Relaxed structures: amorphous La60Hf40 oxynitride with 30% N

A learned potential made each cell by melting and quenching, and DFT then relaxed it at 0 K.

A cell of the glass, with its volume free (Hf16La24N18O41), relaxed in r2SCAN+rVV10:
99
Lattice="11.6713 0 0 0 11.6713 0 0 0 11.6713" pbc="T T T"
N 7.422 10.947 0.106
O 1.854 7.443 0.522
O 0.804 10.332 0.534
La 10.429 0.103 0.671
Hf 9.383 3.805 0.714
Hf 6.998 1.171 0.818
Hf 1.222 3.092 0.862
O 8.153 5.43 0.98
O 3.573 9.677 1.017
O 10.978 2.668 1.51
La 5.75 9.721 1.477
N 2.988 2.373 1.56
O 6.393 3.109 1.555
Hf 0.431 8.678 1.608
O 1.168 4.962 1.673
La 2.509 11.514 1.728
La 3.668 6.237 1.751
La 9.055 7.579 1.803
O 10.263 9.612 1.847
N 5.432 0.494 2.12
O 8.594 1.116 2.121
N 6.057 6.865 2.222
Hf 4.775 2.417 2.684
O 9.052 3.908 2.753
Hf 7.064 4.928 2.807
O 4.852 4.514 2.98
O 11.081 7.232 3.037
O 7.63 9.157 3.012
O 10.925 0.375 3.132
O 1.559 9.328 3.14
Hf 10.205 2.321 3.387
La 8.544 11.129 3.675
O 2.725 6.298 3.9
N 8.167 6.437 3.931
O 4.932 9.322 3.878
La 0.668 5.176 3.951
O 2.48 0.211 4.079
Hf 6.494 7.882 4.099
N 0.022 3.026 4.558
La 0.388 10.798 4.703
N 4.89 2.175 4.759
O 8.904 1.85 4.89
N 6.939 4.143 4.864
La 2.925 8.258 4.884
La 4.681 11.427 4.901
La 4.463 4.849 5.208
O 9.906 9.907 5.177
La 10.14 7.656 5.276
O 6.937 0.062 5.362
O 4.968 7.159 5.382
Hf 6.955 2.154 5.452
La 2.193 2.027 5.767
Hf 7.775 5.739 5.833
O 2.333 4.417 5.939
O 0.719 8.207 5.899
N 7.517 7.928 6.136
O 0.568 0.468 6.52
O 9.57 5.449 6.606
La 10.571 2.427 6.717
O 3.523 0.262 7.003
La 8.732 10.138 7.228
O 6.138 5.588 7.254
O 6.949 2.286 7.472
O 9.473 0.572 7.577
La 5.636 7.965 7.577
O 3.045 7.866 7.654
Hf 1.008 7.97 7.933
O 10.38 8.145 8.048
N 0.992 2.757 8.116
La 2.367 4.697 8.314
Hf 6.24 3.948 8.363
N 6.689 10.296 8.447
La 5.029 0.432 8.7
N 4.383 3.457 8.739
La 1.32 0.186 8.837
O 9.846 3.211 8.835
La 9.622 5.723 9.05
N 0.627 6.367 9.2
N 0.839 9.461 9.26
La 8.419 1.314 9.397
O 7.403 4.763 9.725
Hf 0.012 3.116 9.865
O 9.554 10.482 9.927
Hf 10.632 8.832 9.97
O 3.307 11.327 9.979
O 8.568 7.854 10.231
Hf 7.354 9.585 10.263
O 6.168 1.718 10.538
La 3.066 9.059 10.613
N 5.649 8.548 10.744
N 1.746 4.117 10.777
N 0.413 1.506 10.97
La 4.286 3.144 11.096
N 10.651 4.745 11.1
Hf 0.688 5.936 11.249
La 6.514 6.384 11.261
O 8.759 2.16 11.481
O 4.528 5.338 11.474
O 10.983 7.68 11.657

A cell of the glass, with its volume free (Hf16La24N18O41), relaxed in r2SCAN+rVV10:
99
Lattice="11.698 0 0 0 11.698 0 0 0 11.698" pbc="T T T"
O 3.608 11.655 0.079
O 0.581 9.283 0.235
N 4.388 4.823 0.34
O 1.595 5.123 0.307
La 4.654 9.385 0.662
N 10.632 3.694 0.935
Hf 3.151 6.23 1.277
Hf 7.109 7.098 1.328
N 5.089 2.194 1.403
O 7.23 4.95 1.363
La 8.663 10.563 1.431
La 8.619 2.803 1.558
La 11.338 5.806 1.565
O 1.108 0.187 1.742
N 9.167 7.569 1.748
Hf 3.088 0.649 1.843
O 7.198 0.641 1.753
Hf 0.175 2.249 1.779
O 6.75 9.183 1.801
N 10.143 0.974 1.902
Hf 5.393 4.22 1.962
O 2.195 2.568 2.099
N 5.021 7.04 2.153
O 1.703 7.152 2.408
La 1.054 9.638 2.543
N 3.395 10.466 2.693
Hf 5.956 1.26 3.262
O 10.412 10.301 3.327
O 3.937 4.688 3.412
O 3.953 1.291 3.691
O 11.018 5.879 3.74
Hf 10.429 0.638 3.859
N 11.614 2.324 3.908
N 6.451 3.169 3.93
La 5.829 8.558 3.967
La 9.949 7.993 4.106
La 2.542 7.082 4.509
N 5.842 11.299 4.527
O 8.638 1.163 4.629
La 2.242 2.701 4.579
Hf 3.737 11.099 4.646
O 0.676 8.559 4.695
Hf 5.117 4.687 5.129
O 3.798 9.129 5.144
O 2.011 0.307 5.203
O 7.846 8.472 5.164
O 8.918 4.395 5.517
Hf 7.783 2.846 5.559
La 11.199 4.635 5.616
N 5.384 6.626 5.564
O 1.745 5.41 5.673
La 7.511 10.928 6.165
O 3.786 3.889 6.357
N 10.43 7.029 6.435
O 6.504 4.093 6.495
La 7.784 6.353 6.485
Hf 0.202 8.811 6.68
N 11.108 10.626 6.786
O 1.147 3.014 6.883
La 4.326 8.289 7.241
O 7.663 1.679 7.348
La 1.165 0.654 7.385
O 2.06 8.958 7.387
O 3.623 0.926 7.591
Hf 2.213 4.736 7.595
O 5.817 10.051 7.627
La 5.132 2.829 8.094
O 8.438 10.227 8.088
O 0.365 5.303 8.312
O 3.075 6.495 8.282
Hf 10.505 6.676 8.444
O 8.458 6.782 8.617
Hf 10.223 10.487 8.712
N 11.243 8.511 8.858
O 9.496 3.702 8.963
Hf 8.836 1.879 9.083
N 10.575 0.823 9.158
O 3.123 3.861 9.181
O 6.152 4.735 9.168
La 4.115 11.281 9.298
O 1.699 10.925 9.489
O 4.385 8.852 9.667
La 7.121 9.217 9.666
La 1.851 8.51 9.776
O 4.935 1.708 10.119
La 4.658 6.169 10.061
La 11.562 3.866 10.28
La 7.992 5.048 10.405
O 10.383 5.953 10.523
N 9.413 10.138 10.775
N 7.847 2.179 10.898
O 6.2 10.905 11.026
N 6.844 7.227 11.076
La 0.212 11.585 11.159
O 0.906 2.078 11.388
La 3.149 2.994 11.378
La 10.274 8.165 11.39
Hf 6.199 1.162 11.58
O 3.189 7.611 11.615

A cell of the glass, with its volume free (Hf16La23N17O41), relaxed in r2SCAN+rVV10:
97
Lattice="11.5063 0 0 0 11.5063 0 0 0 11.5063" pbc="T T T"
O 10.311 8.082 0.4
La 0.817 4.454 0.554
O 3.184 4.905 0.682
La 4.768 3.145 0.799
Hf 5.428 10.87 0.856
O 7.385 0.062 1.007
La 9.123 1.956 1.036
O 10.149 5.245 0.969
La 6.329 6.769 1.243
La 8.896 9.676 1.317
O 2.652 2.006 1.39
O 11.406 2.285 1.388
La 1.613 8.987 1.412
O 0.997 6.672 1.667
N 3.715 10.284 1.748
O 4.342 7.577 1.834
O 5.214 1.086 2.187
Hf 10.494 6.909 2.164
O 8.373 7.164 2.434
O 6.381 9.553 2.464
O 1.325 11.466 2.476
O 5.521 4.781 2.612
La 3.074 5.88 2.855
Hf 3.514 0.42 3.021
Hf 1.24 2.251 2.971
O 1.157 4.212 3.037
N 10.864 9.004 2.952
O 9.398 0.119 3.129
O 8.378 2.638 3.146
Hf 4.432 9.022 3.421
Hf 11.271 10.976 3.613
La 6.939 0.403 3.74
O 2.628 8.163 3.869
O 2.922 2.067 4.144
La 7.215 4.386 4.119
O 10.658 6.424 4.148
N 0.093 1.452 4.541
La 7.675 8.312 4.472
N 4.405 10.87 4.502
Hf 9.667 2.053 4.636
Hf 11.2 8.245 5.036
O 6.202 2.352 5.121
O 2.868 5.363 5.159
N 5.256 8.151 5.217
O 0.565 10.093 5.209
La 0.57 4.755 5.339
N 7.392 6.166 5.636
O 9.774 3.797 5.66
N 7.072 10.621 5.809
La 4.08 3.468 5.902
N 9.488 8.711 5.966
N 8.766 1.085 6.074
La 2.909 7.636 6.24
N 0.607 6.968 6.429
Hf 5.175 10.1 6.388
La 1.402 0.244 6.68
Hf 6.693 1.339 6.889
Hf 5.926 6.886 6.937
Hf 9.068 10.559 6.898
O 2.168 2.712 6.975
La 9.318 6.154 7.01
O 2.969 9.981 7.045
O 4.551 5.608 7.513
O 0.315 4.481 7.738
N 5.446 2.779 7.786
N 10.832 11.364 7.811
N 5.308 0.076 7.929
La 10.053 2.454 7.933
N 5.266 8.544 8.013
Hf 0.731 6.454 8.444
O 7.905 1.874 8.478
O 7.372 6.8 8.482
O 9.063 4.508 8.744
N 8.255 10.017 8.748
O 2.421 7.539 8.794
Hf 1.696 3.29 8.853
Hf 4.353 1.532 9.026
O 2.404 0.994 9.053
N 10.56 7.263 9.052
La 6.883 4.033 9.231
Hf 6.877 8.671 9.328
La 3.388 9.76 9.302
La 10.785 9.677 9.691
O 3.543 3.387 9.803
O 0.221 2.574 9.932
O 1.553 5.139 9.858
La 3.784 5.837 9.986
La 7.456 0.359 10.113
La 9.201 6.316 10.587
O 5.677 9.827 10.623
N 1.435 10.016 10.791
O 5.023 0.951 10.861
O 5.834 5.312 10.974
O 7.432 2.731 11.15
O 7.61 7.99 11.129
La 1.168 0.772 11.301
O 9.875 11.373 11.317

A cell of the glass, with its volume free (Hf16La24N18O41), relaxed in r2SCAN+rVV10:
99
Lattice="11.6402 0 0 0 11.6402 0 0 0 11.6402" pbc="T T T"
O 5.319 11.384 0.032
O 9.092 3.472 0.156
O 4.365 6.953 0.244
O 6.599 8.802 0.233
La 3.153 8.909 0.208
N 8.185 0.508 0.331
O 1.645 2.857 0.309
La 2.921 5.138 0.39
N 8.03 6.346 0.538
N 10.978 0.899 0.556
N 9.592 9.287 0.649
N 1.287 7.979 1.174
O 2.308 10.907 1.189
N 10.791 6.299 1.435
Hf 9.353 1.666 1.584
Hf 9.301 4.943 1.602
La 6.994 10.567 1.65
La 5.993 6.975 1.816
La 0.021 10.417 1.768
O 3.595 1.816 2.033
Hf 9.432 7.877 2.131
La 5.679 3.019 2.263
O 10.556 3.418 2.424
O 4.512 5.085 2.359
La 1.083 2.526 2.476
O 1.562 4.942 2.687
Hf 0.707 6.979 2.746
O 7.628 8.483 2.84
O 7.906 2.631 2.961
N 9.551 0.38 3.245
La 3.296 11.45 3.188
O 8.671 5.872 3.278
N 10.954 8.444 3.363
N 4.78 9.487 3.462
O 0.895 0.065 3.683
N 5.825 0.777 3.94
Hf 7.89 1.022 4.339
O 2.014 7.19 4.394
La 3.053 4.949 4.486
O 5.228 3.644 4.657
O 2.573 2.432 4.799
La 10.435 4.505 4.814
Hf 10.908 0.409 4.852
Hf 5.771 10.388 4.975
O 7.751 10.613 4.988
La 8.004 7.756 5.066
Hf 4.537 1.869 5.251
La 3.431 8.593 5.512
O 10.163 6.6 5.65
O 4 11.341 5.59
N 11.187 2.193 5.731
O 0.92 4.639 5.742
La 11.435 8.544 5.854
N 8.466 1.538 6.199
N 10.797 10.811 6.416
Hf 1.333 2.735 6.493
La 6.943 3.8 6.546
N 7.111 6.156 6.467
N 5.714 8.833 6.464
O 9.372 4.267 6.864
O 9.157 8.591 6.946
O 1.925 9.636 7.007
N 5.157 2.165 7.081
O 2.926 4.043 7.144
La 8.456 10.735 7.403
Hf 9.734 2.417 7.584
O 2.052 1.25 7.702
Hf 5.823 6.971 7.707
O 3.59 7.21 7.658
La 9.375 6.514 7.868
O 0.494 7.437 7.884
La 4.034 11.634 7.929
O 0.041 3.18 8.319
La 0.431 11.292 8.299
O 5.629 4.846 8.431
La 1.377 5.341 8.448
Hf 4.212 3.435 8.537
Hf 2.291 8.404 8.603
O 6.357 11.396 8.617
O 8.179 3.09 8.877
O 9.914 0.758 9.068
N 7.085 7.322 9.287
O 4.335 1.717 9.636
N 3.326 9.873 9.589
O 3.038 4.432 9.845
O 8.399 9.942 9.834
La 5.791 9.59 9.873
O 10.02 7.213 10.079
La 6.807 1.392 10.25
O 1.838 7.345 10.273
O 11.548 10.285 10.292
La 7.235 4.817 10.394
La 11.271 2.928 10.737
O 0.355 5.196 10.709
Hf 8.346 8.061 10.867
Hf 9.769 11.09 10.883
Hf 0.005 7.072 11.265
La 3.228 1.015 11.492
O 5.887 3.375 11.514

A cell of the glass, with its volume free (Hf16La24N18O41), relaxed in r2SCAN+rVV10:
99
Lattice="11.7374 0 0 0 11.7374 0 0 0 11.7374" pbc="T T T"
La 0.51 11.083 0.007
La 9.288 1.721 0.078
La 3.913 11.732 0.1
N 7.963 11.436 0.363
La 3.236 5.41 0.471
O 10.722 9.337 0.541
N 5.334 1.699 1.028
Hf 9.854 5.022 1.173
O 3.771 7.601 1.15
La 1.12 2.575 1.261
O 1.794 9.521 1.255
O 10.605 3.131 1.424
O 10.863 0.454 1.549
La 0.221 7.611 1.503
La 6.617 3.993 1.623
O 5.045 10.58 1.669
Hf 6.66 0.341 1.861
O 2.312 0.571 2.001
O 4.741 5.303 2.263
La 9.628 10.351 2.35
N 8.317 5.504 2.356
La 5.617 8.489 2.404
N 7.931 1.935 2.468
N 11.213 5.565 2.736
O 2.348 3.922 2.821
O 7.461 10.015 2.943
La 3.959 1.642 3.376
O 11.459 8.991 3.367
La 10.241 2.116 3.496
La 1.691 10.518 3.626
O 5.944 0.561 3.863
Hf 3.957 4.895 4.033
O 5.602 3.425 4.115
Hf 0.773 4.892 4.151
Hf 9.253 5.533 4.18
O 2.352 6.212 4.404
O 11.637 0.15 4.451
Hf 7.235 2.175 4.517
O 5.065 9.102 4.476
O 8.776 0.543 4.715
O 2.985 0.373 5.033
N 0.043 3.183 5.005
N 8.62 3.735 4.993
La 6.913 10.571 5.143
O 4.995 6.072 5.197
O 11.125 5.801 5.448
O 3.084 3.603 5.515
N 8.283 6.671 5.509
La 11.301 8.129 5.574
O 1.614 9.194 5.695
La 3.64 7.837 5.904
Hf 10.279 11.638 5.892
La 1.461 1.695 6.099
N 9.627 9.803 6.091
La 6.717 5.05 6.335
N 6.672 1.432 6.443
La 10.422 4.174 6.994
O 9.825 1.503 7.272
La 8.223 8.197 7.335
O 0.234 11.709 7.28
La 4.789 0.484 7.508
Hf 3.078 4.162 7.461
O 6.501 10.131 7.511
O 3.84 9.659 7.71
N 3.002 6.331 7.811
O 5.034 4.322 7.994
Hf 7.809 1.83 8.057
La 1.528 9.836 8.149
N 0.859 4.326 8.208
N 6.156 7.124 8.21
O 0.345 7.785 8.204
N 2.929 2.223 8.262
O 8.12 3.801 8.267
O 9.379 6.622 8.631
Hf 5.373 9.027 8.822
Hf 10.807 0.512 8.9
Hf 1.397 6.213 9.014
Hf 4.715 6.032 9.209
N 6.271 1.15 9.268
O 8.885 0.586 9.512
O 11.317 10.462 9.63
O 8.149 9.278 9.708
Hf 1.477 3.003 9.815
O 3.039 4.689 9.842
La 7.96 5.473 10.021
O 4.215 7.832 10.082
La 10.324 8.282 10.099
Hf 7.366 11.065 10.234
N 11.653 1.635 10.28
La 4.878 2.861 10.253
O 5.452 10.356 10.336
O 2.395 10.314 10.365
N 5.608 5.065 10.883
N 1.464 7.229 10.96
O 2.74 2.064 11.21
Hf 2.838 8.577 11.403
O 1.076 4.203 11.457
O 10.062 6.526 11.627
O 8.499 3.946 11.653

A cell of the glass, with its volume free (Hf16La26N18O44), relaxed in r2SCAN+rVV10:
104
Lattice="11.8637 0 0 0 11.8637 0 0 0 11.8637" pbc="T T T"
La 9.741 2.739 0.021
O 9.205 5.172 0.028
La 5.778 2.062 0.192
La 2.042 2.166 0.229
O 6.478 9.879 0.186
Hf 11.455 11.39 0.253
N 8.056 1.233 0.428
O 1.909 6.515 0.359
O 7.912 7.614 0.409
N 5.389 6.749 0.503
Hf 7.313 5.691 0.655
O 11.064 7.243 0.812
N 9.746 10.498 0.969
O 1.401 10.653 1.024
N 3.135 4.04 1.068
N 0.051 4.168 1.253
La 4.512 10.731 1.417
N 11.799 1.195 1.597
La 0.997 8.437 1.806
O 3.48 1.247 1.852
Hf 1.683 5.182 1.923
O 3.377 8.628 2.108
La 7.689 9.157 2.211
Hf 4.558 7.095 2.336
La 10.154 5.869 2.433
La 8.841 0.464 2.465
O 6.267 2.628 2.537
O 9.572 3.068 2.508
N 7.698 5.43 2.559
O 6.687 11.303 2.649
Hf 11.556 2.738 2.816
La 4.095 3.347 3.08
O 0.647 6.513 3.25
La 1.662 11.68 3.257
O 3.417 5.752 3.382
Hf 7.743 3.577 3.55
N 5.91 7.978 3.522
O 3.956 10.991 3.647
O 1.42 3.63 3.693
O 9.2 7.839 3.709
O 0.619 9.684 3.736
O 8.117 1.74 4.391
La 5.752 0.634 4.518
O 11.503 1.493 4.482
O 6.389 4.43 4.79
O 9.327 4.704 4.754
La 7.413 6.624 4.778
La 10.682 9.126 4.934
La 4.377 9.173 5.098
O 9.278 10.877 5.107
O 3.968 2.393 5.19
La 1.736 5.99 5.397
O 5.955 10.577 5.622
O 2.152 11.749 5.613
La 1.509 2.183 5.751
La 9.622 1.147 6.039
La 4.728 4.482 6.345
N 11.455 6.481 6.375
O 3.794 6.874 6.382
Hf 10.087 4.949 6.547
O 7.236 0.915 6.706
O 2.339 4.147 6.761
O 6.375 8.038 6.852
O 10.84 3.121 7.053
La 7.683 10.325 7.054
O 9.273 8.453 7.259
Hf 2.073 10.977 7.422
N 8.409 5.563 7.497
O 3.642 9.54 7.527
N 0.444 9.661 7.59
Hf 11.153 7.925 7.794
N 0.759 0.889 7.96
O 4.041 0.536 8.083
N 5.413 3.249 8.105
Hf 6.021 1.276 8.172
Hf 7.611 7.309 8.198
O 9.542 11.513 8.222
Hf 4.377 7.644 8.27
La 3.002 2.591 8.65
O 6.302 11.145 8.895
Hf 11.448 2.411 9.008
Hf 11.379 11.258 8.963
O 2.913 6.686 9.177
La 7.41 4.109 9.263
N 5.99 6.607 9.302
O 2.302 10.855 9.53
N 11.435 7.271 9.623
Hf 4.351 10.839 9.568
O 7.189 1.76 9.717
O 9.994 3.663 9.671
O 7.834 8.721 9.698
O 1.021 3.405 9.915
N 4.398 8.878 10.125
La 1.697 8.632 10.155
N 11.015 0.959 10.468
O 3.828 2.856 10.626
N 11.545 10.014 10.552
La 8.045 11.495 10.661
La 11.57 5.369 10.903
La 3.949 5.344 11.01
Hf 6.16 8.184 10.955
O 4.649 0.068 11.187
La 9.854 8.451 11.164
O 6.407 4.218 11.413
